Relaxed structures: P-3m1 MgI2(0001) on Fm-3m GeTe(111)

2 cells of MgI2(0001) on 2 of GeTe(111), with [11-20] along [10-1]; the film is strained by +1.2% and +1.2% in the plane and −0.4% along its normal. The learned potential PET-MAD placed the film on the substrate, for up to three pairs of terminations. DFT then relaxed up to 6 Å on each side of the interface, with the rest of the substrate held and the rest of the film rigid, and the same atoms of each slab alone.

The interface (14 Ge, 12 I, 6 Mg and 14 Te atoms), relaxed in r2SCAN+rVV10:
46
Lattice="4.2036 0 0 0 7.2808 0 0 0 57.6" pbc="T T F"
Ge 2.116 6.057 7.244
Te 2.106 1.146 8.634
Te 0.015 4.823 8.615
Ge 0.008 0.042 10.168
Ge 2.106 3.708 10.686
Te 0.004 2.41 12.151
Te 2.103 6.015 12.237
Ge 2.102 1.214 13.918
Ge 0 4.854 13.918
Te 0 0 15.634
Te 2.102 3.64 15.634
Ge 0 2.427 17.35
Ge 2.102 6.067 17.35
Te 2.102 1.214 19.067
Te 0 4.854 19.067
Ge 0 0 20.783
Ge 2.102 3.64 20.783
Te 0 2.427 22.499
Te 2.102 6.067 22.499
Ge 2.102 1.214 24.215
Ge 0 4.854 24.215
Te 4.201 0.049 25.941
Te 2.1 3.677 25.911
Ge 2.101 6.029 27.409
Ge 4.199 2.388 27.896
Te 4.197 4.937 29.412
Te 2.097 1.249 29.454
Ge 2.095 3.648 30.708
I 4.185 2.467 33.446
I 2.081 6.153 33.422
Mg 2.081 1.267 35.111
Mg 4.183 4.927 35.066
I 2.081 3.713 36.729
I 4.182 0.056 36.752
I 4.182 2.488 40.274
I 2.081 6.128 40.274
Mg 2.081 1.277 41.925
Mg 4.183 4.917 41.925
I 4.183 0.063 43.575
I 2.081 3.703 43.575
I 4.176 2.481 47.094
I 2.074 6.122 47.094
Mg 2.074 1.27 48.739
Mg 4.176 4.91 48.739
I 4.178 0.057 50.376
I 2.076 3.697 50.376

The strained slab of P-3m1 MgI2(0001) alone (12 I and 6 Mg atoms), relaxed in r2SCAN+rVV10:
18
Lattice="4.2036 0 0 0 7.2808 0 0 0 30.24" pbc="T T F"
I 4.181 2.483 6.669
I 2.078 6.126 6.668
Mg 2.08 1.271 8.311
Mg 4.18 4.912 8.31
I 4.181 0.058 9.957
I 2.077 3.699 9.957
I 4.179 2.484 13.47
I 2.077 6.125 13.47
Mg 2.078 1.273 15.121
Mg 4.18 4.914 15.121
I 4.18 0.059 16.771
I 2.078 3.7 16.771
I 4.173 2.478 20.29
I 2.071 6.118 20.29
Mg 2.071 1.266 21.935
Mg 4.173 4.907 21.935
I 4.175 0.054 23.572
I 2.073 3.694 23.572
